Relaxed structures: CdSe/Cd0.375Mg0.625Se on Zn0.125Cd0.875Se(001)

Each layer is strained to the substrate's lattice, and an alloy is one quasirandom cell.

A superlattice of the two layers (Cd33Mg15Se48), relaxed in r2SCAN:
96
Lattice="8.5659 0 0 0 8.5659 0 0 0 36.3306" pbc="T T T"
Cd 0 4.308 0.763
Cd 4.283 4.309 0.777
Cd 0 8.539 0.758
Cd 4.283 8.544 0.765
Se 2.137 4.293 2.321
Se 6.429 4.293 2.322
Se 2.139 8.554 2.313
Se 6.427 8.554 2.314
Cd 2.14 2.139 3.861
Cd 6.427 2.139 3.861
Cd 2.141 6.425 3.882
Cd 6.426 6.425 3.882
Se 0 2.14 5.418
Se 4.283 2.14 5.414
Se 0 6.425 5.432
Se 4.283 6.425 5.43
Cd 0 0.003 6.978
Cd 4.283 0.004 6.976
Cd 0 4.279 6.977
Cd 4.283 4.279 6.975
Se 2.142 0.001 8.529
Se 6.425 0 8.529
Se 2.142 4.282 8.529
Se 6.425 4.282 8.529
Cd 2.141 2.141 10.081
Cd 6.426 2.14 10.081
Cd 2.141 6.425 10.082
Cd 6.426 6.425 10.082
Se 0 2.139 11.636
Se 4.283 2.137 11.631
Se 0 6.426 11.64
Se 4.283 6.428 11.635
Cd 0 0.001 13.196
Cd 4.283 0.002 13.192
Cd 0 4.28 13.188
Cd 4.283 4.28 13.177
Se 2.148 4.276 14.735
Se 6.419 4.276 14.736
Se 2.143 0.006 14.751
Se 6.423 0.006 14.751
Cd 2.153 2.146 16.308
Cd 6.413 2.146 16.308
Cd 2.155 6.418 16.287
Cd 6.411 6.418 16.287
Se 0.001 6.367 17.821
Se 4.283 2.144 17.895
Se 0 2.189 17.858
Se 4.283 6.426 17.864
Mg 0.001 4.292 19.32
Mg 4.283 4.297 19.301
Cd 0.002 8.548 19.324
Mg 4.283 8.557 19.298
Se 2.147 4.348 20.736
Se 6.42 4.348 20.735
Se 2.208 8.507 20.804
Se 6.36 8.506 20.802
Cd 2.16 2.162 22.244
Cd 6.409 2.161 22.242
Mg 2.162 6.406 22.279
Mg 6.404 6.407 22.278
Se 0 6.425 23.676
Se 4.284 6.36 23.737
Se 0.001 2.149 23.769
Se 4.285 2.196 23.824
Mg 4.283 4.3 25.272
Cd 8.563 4.316 25.289
Cd 0 8.542 25.274
Cd 4.286 8.54 25.265
Se 2.203 4.289 26.773
Se 6.361 4.287 26.776
Se 2.145 8.561 26.832
Se 6.423 8.563 26.835
Mg 2.157 2.16 28.216
Mg 6.406 2.16 28.226
Mg 2.161 6.407 28.222
Mg 6.405 6.407 28.222
Se 0.001 2.201 29.625
Se 0 6.353 29.599
Se 4.28 2.148 29.686
Se 4.283 6.422 29.668
Mg 0.001 4.289 31.121
Mg 4.282 4.293 31.116
Cd 0.002 8.55 31.093
Mg 4.283 8.56 31.098
Se 2.142 4.347 32.541
Se 6.424 4.347 32.539
Se 2.195 8.503 32.583
Se 6.372 8.503 32.581
Cd 2.147 2.153 34.032
Cd 6.421 2.153 34.031
Mg 2.147 6.411 34.075
Mg 6.419 6.412 34.074
Se -0.001 6.423 35.486
Se 4.283 6.419 35.502
Se 0 2.143 35.574
Se 4.284 2.147 35.588
